Relaxed structures from a DFT study of CF2 adsorbed on bare rutile SnO2(110)

They can include metastable forms and reference structures, such as a clean host or a free molecule. Learned potentials proposed many of the starting structures, and made any amorphous part.

A slab (1 C, 2 F, 96 O and 48 Sn atoms), relaxed in r2SCAN+rVV10 with the first 72 atoms held:
147
Lattice="11.7086 0 0 4.0184 10.9974 0 0 0 30" pbc="T T F"
O 7.163 0.916 5
O 9.784 2.749 5
O 12.405 4.582 5
O 3.318 6.415 5
O 5.939 8.248 5
O 8.56 10.081 5
Sn 5.852 0 6.164
Sn 8.473 1.833 6.164
Sn 11.095 3.666 6.164
Sn 13.716 5.498 6.164
Sn 4.628 7.331 6.164
Sn 7.25 9.164 6.164
O 9.682 0.104 6.285
O 4.644 1.728 6.286
O 12.303 1.937 6.285
O 7.265 3.561 6.286
O 3.216 3.77 6.285
O 9.886 5.394 6.286
O 5.837 5.603 6.285
O 12.507 7.226 6.286
O 8.458 7.436 6.285
O 3.42 9.059 6.286
O 11.079 9.269 6.285
O 6.041 10.892 6.286
Sn 11.706 0 6.57
Sn 2.619 1.833 6.57
Sn 5.24 3.666 6.57
Sn 7.861 5.498 6.57
Sn 10.482 7.331 6.57
Sn 13.104 9.164 6.57
O 7.163 0.916 7.616
O 9.784 2.749 7.616
O 12.405 4.582 7.616
O 3.318 6.415 7.616
O 5.939 8.248 7.616
O 8.56 10.08 7.616
O 11.706 0 8.556
O 2.619 1.833 8.556
O 5.24 3.666 8.556
O 7.861 5.499 8.556
O 10.482 7.332 8.556
O 13.103 9.165 8.556
Sn 7.163 0.916 9.634
Sn 9.784 2.749 9.634
Sn 12.405 4.582 9.634
Sn 3.317 6.415 9.634
Sn 5.939 8.248 9.634
Sn 8.56 10.081 9.634
O 9.226 0.756 9.745
O 5.099 1.077 9.744
O 11.848 2.589 9.745
O 7.72 2.91 9.744
O 2.76 4.421 9.745
O 10.341 4.743 9.744
O 5.381 6.254 9.745
O 12.962 6.576 9.744
O 8.002 8.087 9.745
O 3.875 8.409 9.744
O 10.623 9.92 9.745
O 6.496 10.242 9.744
Sn 1.308 0.916 9.898
Sn 3.929 2.749 9.898
Sn 6.551 4.582 9.898
Sn 9.172 6.415 9.898
Sn 11.793 8.248 9.898
Sn 14.414 10.081 9.898
O 11.706 0 11.166
O 2.619 1.833 11.166
O 5.24 3.666 11.166
O 7.861 5.498 11.166
O 10.482 7.331 11.166
O 13.104 9.164 11.166
O 7.148 0.894 11.737
O 9.804 2.733 11.729
O 12.421 4.56 11.735
O 3.325 6.391 11.729
O 5.964 8.254 11.737
O 8.561 10.079 11.753
Sn 8.473 1.827 12.987
Sn 11.098 3.657 13.006
Sn 2.014 5.492 13.006
Sn 4.634 7.329 12.987
O 7.314 3.505 13.095
O 3.455 8.994 13.095
Sn 7.266 9.165 13.052
Sn 9.864 10.981 13.052
O 9.64 0.153 13.156
O 4.673 1.677 13.205
Sn 2.625 1.824 13.24
O 12.275 1.981 13.227
Sn 5.263 3.666 13.21
O 3.184 3.811 13.227
O 9.935 5.336 13.161
Sn 7.867 5.485 13.232
O 5.805 5.659 13.156
O 12.545 7.161 13.161
O 8.435 7.478 13.212
Sn 13.114 9.155 13.233
O 11.047 9.305 13.211
O 6.078 10.847 13.205
Sn 15.717 10.976 13.21
Sn 10.492 7.318 13.252
O 7.154 0.98 14.341
O 5.882 8.278 14.342
O 9.787 2.754 14.364
O 12.409 4.577 14.355
O 3.312 6.413 14.364
O 8.541 10.107 14.416
O 5.34 3.679 15.232
O 15.679 10.908 15.233
O 7.886 5.376 15.253
O 10.552 7.232 15.339
O 13.211 9.099 15.253
O 2.626 1.822 15.411
Sn 7.174 0.921 16.33
Sn 12.411 4.574 16.337
O 7.937 8.043 16.317
Sn 5.931 8.239 16.33
O 10.688 9.966 16.313
Sn 9.789 2.749 16.363
Sn 3.316 6.409 16.363
Sn 1.211 0.79 16.532
Sn 4.082 2.797 16.532
Sn 8.626 9.986 16.483
O 9.207 0.791 16.601
O 5.355 6.285 16.601
Sn 9.111 6.377 16.61
Sn 11.849 8.292 16.61
O 5.129 1.005 16.686
O 11.862 2.614 16.668
O 7.766 2.849 16.692
O 2.732 4.417 16.668
O 10.402 4.711 16.712
O 12.971 6.508 16.712
O 3.916 8.344 16.693
O 6.554 10.189 16.687
Sn 6.585 4.59 16.772
Sn 14.395 10.052 16.773
O 0.019 0.018 17.885
O 5.215 3.652 17.885
O 7.888 5.539 17.903
O 10.255 7.657 17.888
O 13.055 9.154 17.903
O 8.953 9.53 18.438
C 9.659 8.507 18.879
F 8.901 7.688 19.647
F 10.684 8.926 19.658

A slab (1 C, 2 F, 96 O and 48 Sn atoms), relaxed in r2SCAN+rVV10 with the first 72 atoms held:
147
Lattice="11.7086 0 0 4.0184 10.9974 0 0 0 30" pbc="T T F"
O 7.163 0.916 5
O 9.784 2.749 5
O 12.405 4.582 5
O 3.318 6.415 5
O 5.939 8.248 5
O 8.56 10.081 5
Sn 5.852 0 6.164
Sn 8.473 1.833 6.164
Sn 11.095 3.666 6.164
Sn 13.716 5.498 6.164
Sn 4.628 7.331 6.164
Sn 7.25 9.164 6.164
O 9.682 0.104 6.285
O 4.644 1.728 6.286
O 12.303 1.937 6.285
O 7.265 3.561 6.286
O 3.216 3.77 6.285
O 9.886 5.394 6.286
O 5.837 5.603 6.285
O 12.507 7.226 6.286
O 8.458 7.436 6.285
O 3.42 9.059 6.286
O 11.079 9.269 6.285
O 6.041 10.892 6.286
Sn 11.706 0 6.57
Sn 2.619 1.833 6.57
Sn 5.24 3.666 6.57
Sn 7.861 5.498 6.57
Sn 10.482 7.331 6.57
Sn 13.104 9.164 6.57
O 7.163 0.916 7.616
O 9.784 2.749 7.616
O 12.405 4.582 7.616
O 3.318 6.415 7.616
O 5.939 8.248 7.616
O 8.56 10.08 7.616
O 11.706 0 8.556
O 2.619 1.833 8.556
O 5.24 3.666 8.556
O 7.861 5.499 8.556
O 10.482 7.332 8.556
O 13.103 9.165 8.556
Sn 7.163 0.916 9.634
Sn 9.784 2.749 9.634
Sn 12.405 4.582 9.634
Sn 3.317 6.415 9.634
Sn 5.939 8.248 9.634
Sn 8.56 10.081 9.634
O 9.226 0.756 9.745
O 5.099 1.077 9.744
O 11.848 2.589 9.745
O 7.72 2.91 9.744
O 2.76 4.421 9.745
O 10.341 4.743 9.744
O 5.381 6.254 9.745
O 12.962 6.576 9.744
O 8.002 8.087 9.745
O 3.875 8.409 9.744
O 10.623 9.92 9.745
O 6.496 10.242 9.744
Sn 1.308 0.916 9.898
Sn 3.929 2.749 9.898
Sn 6.551 4.582 9.898
Sn 9.172 6.415 9.898
Sn 11.793 8.248 9.898
Sn 14.414 10.081 9.898
O 11.706 0 11.166
O 2.619 1.833 11.166
O 5.24 3.666 11.166
O 7.861 5.498 11.166
O 10.482 7.331 11.166
O 13.104 9.164 11.166
O 7.177 0.899 11.733
O 9.798 2.728 11.732
O 12.416 4.563 11.733
O 3.305 6.437 11.733
O 5.923 8.271 11.732
O 8.544 10.1 11.733
Sn 5.851 0.001 13.005
Sn 8.47 1.833 12.999
Sn 11.095 3.668 12.999
Sn 13.715 5.5 13.005
Sn 4.626 7.331 12.999
Sn 7.251 9.166 12.999
O 4.696 1.681 13.146
O 3.188 3.838 13.145
O 12.533 7.161 13.146
O 11.025 9.318 13.144
Sn 11.706 0.001 13.243
O 9.652 0.152 13.226
Sn 2.64 1.849 13.204
O 12.269 1.981 13.226
O 7.307 3.506 13.164
O 9.923 5.335 13.164
O 5.798 5.664 13.163
O 8.414 7.493 13.162
O 3.453 9.018 13.228
Sn 13.081 9.15 13.204
O 6.069 10.847 13.228
Sn 5.248 3.673 13.261
Sn 7.86 5.5 13.256
Sn 10.473 7.326 13.262
O 9.792 2.737 14.345
O 5.93 8.261 14.346
O 7.176 0.904 14.361
O 12.412 4.565 14.361
O 3.309 6.433 14.361
O 8.546 10.094 14.361
O 2.714 1.903 15.223
O 13.004 9.099 15.223
O 5.256 3.68 15.3
O 7.86 5.501 15.29
O 10.463 7.322 15.3
O 11.705 0.002 15.427
Sn 9.772 2.766 16.325
Sn 5.948 8.235 16.325
Sn 7.164 0.91 16.354
Sn 12.411 4.579 16.354
Sn 3.31 6.421 16.353
Sn 8.556 10.091 16.354
Sn 1.451 1.019 16.506
Sn 14.269 9.982 16.506
O 5.133 1.033 16.649
O 7.763 2.84 16.644
O 10.392 4.678 16.644
O 5.328 6.323 16.646
O 12.992 6.529 16.649
O 7.956 8.161 16.646
O 9.244 0.79 16.684
O 11.809 2.584 16.684
O 2.728 4.472 16.652
Sn 6.562 4.593 16.746
Sn 9.158 6.408 16.746
O 3.91 8.417 16.678
O 10.587 9.968 16.652
O 6.476 10.211 16.679
Sn 3.987 2.792 16.772
Sn 11.733 8.208 16.773
O 2.606 1.826 17.874
O 7.861 5.499 17.926
O 13.114 9.174 17.874
O 5.272 3.69 17.955
O 10.449 7.309 17.955
O 11.705 0.004 18.348
C 11.661 0.069 19.544
F 0.787 0.729 20.265
F 14.79 10.486 20.268

A slab (96 O and 48 Sn atoms), relaxed in r2SCAN+rVV10 with the first 72 atoms held:
144
Lattice="11.7086 0 0 4.0184 10.9974 0 0 0 30" pbc="T T F"
O 7.163 0.916 5
O 9.784 2.749 5
O 12.405 4.582 5
O 3.318 6.415 5
O 5.939 8.248 5
O 8.56 10.081 5
Sn 5.852 0 6.164
Sn 8.473 1.833 6.164
Sn 11.095 3.666 6.164
Sn 13.716 5.498 6.164
Sn 4.628 7.331 6.164
Sn 7.25 9.164 6.164
O 9.682 0.104 6.285
O 4.644 1.728 6.286
O 12.303 1.937 6.285
O 7.265 3.561 6.286
O 3.216 3.77 6.285
O 9.886 5.394 6.286
O 5.837 5.603 6.285
O 12.507 7.226 6.286
O 8.458 7.436 6.285
O 3.42 9.059 6.286
O 11.079 9.269 6.285
O 6.041 10.892 6.286
Sn 11.706 0 6.57
Sn 2.619 1.833 6.57
Sn 5.24 3.666 6.57
Sn 7.861 5.498 6.57
Sn 10.482 7.331 6.57
Sn 13.104 9.164 6.57
O 7.163 0.916 7.616
O 9.784 2.749 7.616
O 12.405 4.582 7.616
O 3.318 6.415 7.616
O 5.939 8.248 7.616
O 8.56 10.08 7.616
O 11.706 0 8.556
O 2.619 1.833 8.556
O 5.24 3.666 8.556
O 7.861 5.499 8.556
O 10.482 7.332 8.556
O 13.103 9.165 8.556
Sn 7.163 0.916 9.634
Sn 9.784 2.749 9.634
Sn 12.405 4.582 9.634
Sn 3.317 6.415 9.634
Sn 5.939 8.248 9.634
Sn 8.56 10.081 9.634
O 9.226 0.756 9.745
O 5.099 1.077 9.744
O 11.848 2.589 9.745
O 7.72 2.91 9.744
O 2.76 4.421 9.745
O 10.341 4.743 9.744
O 5.381 6.254 9.745
O 12.962 6.576 9.744
O 8.002 8.087 9.745
O 3.875 8.409 9.744
O 10.623 9.92 9.745
O 6.496 10.242 9.744
Sn 1.308 0.916 9.898
Sn 3.929 2.749 9.898
Sn 6.551 4.582 9.898
Sn 9.172 6.415 9.898
Sn 11.793 8.248 9.898
Sn 14.414 10.081 9.898
O 11.706 0 11.166
O 2.619 1.833 11.166
O 5.24 3.666 11.166
O 7.861 5.498 11.166
O 10.482 7.331 11.166
O 13.104 9.164 11.166
O 7.155 0.887 11.735
O 9.811 2.726 11.728
O 12.426 4.552 11.736
O 3.329 6.381 11.728
O 5.968 8.245 11.735
O 8.565 10.073 11.753
Sn 8.478 1.825 12.983
Sn 11.102 3.652 13.007
Sn 2.017 5.487 13.007
Sn 4.633 7.325 12.983
O 7.317 3.504 13.078
O 9.938 5.33 13.147
O 12.549 7.156 13.147
O 3.455 8.991 13.078
Sn 7.269 9.159 13.053
Sn 9.869 10.977 13.053
O 9.644 0.15 13.175
O 4.675 1.672 13.192
Sn 2.63 1.817 13.241
O 12.278 1.975 13.236
Sn 5.268 3.657 13.213
O 3.189 3.806 13.236
Sn 7.872 5.479 13.234
O 5.807 5.654 13.175
Sn 10.496 7.312 13.246
O 8.435 7.471 13.206
Sn 13.119 9.148 13.234
O 11.054 9.302 13.205
O 6.082 10.844 13.192
Sn 4.014 10.968 13.213
O 7.143 1.014 14.333
O 5.854 8.3 14.333
O 9.789 2.758 14.364
O 12.408 4.577 14.359
O 3.308 6.413 14.364
O 8.539 10.11 14.413
O 5.358 3.632 15.239
O 4.007 10.875 15.24
O 7.91 5.33 15.255
O 10.564 7.214 15.319
O 13.244 9.06 15.255
O 2.648 1.791 15.412
O 7.909 7.999 16.175
O 10.739 9.978 16.174
Sn 7.184 0.927 16.32
Sn 12.416 4.566 16.342
Sn 5.922 8.232 16.32
Sn 9.802 2.75 16.362
Sn 3.31 6.399 16.362
Sn 1.239 0.765 16.547
Sn 4.095 2.763 16.547
Sn 8.686 9.901 16.471
O 9.223 0.79 16.574
O 5.351 6.27 16.574
Sn 9.102 6.39 16.605
Sn 11.84 8.304 16.605
O 11.874 2.601 16.661
O 7.782 2.847 16.723
O 2.74 4.401 16.661
O 10.409 4.714 16.741
O 12.966 6.502 16.741
O 3.912 8.328 16.723
O 5.146 0.951 16.76
Sn 6.59 4.585 16.77
Sn 14.398 10.045 16.77
O 6.598 10.154 16.76
O 0.025 0.005 17.889
O 5.226 3.642 17.889
O 7.866 5.575 17.906
O 10.149 7.808 17.85
O 13.029 9.186 17.906
O 9.337 8.97 18.242
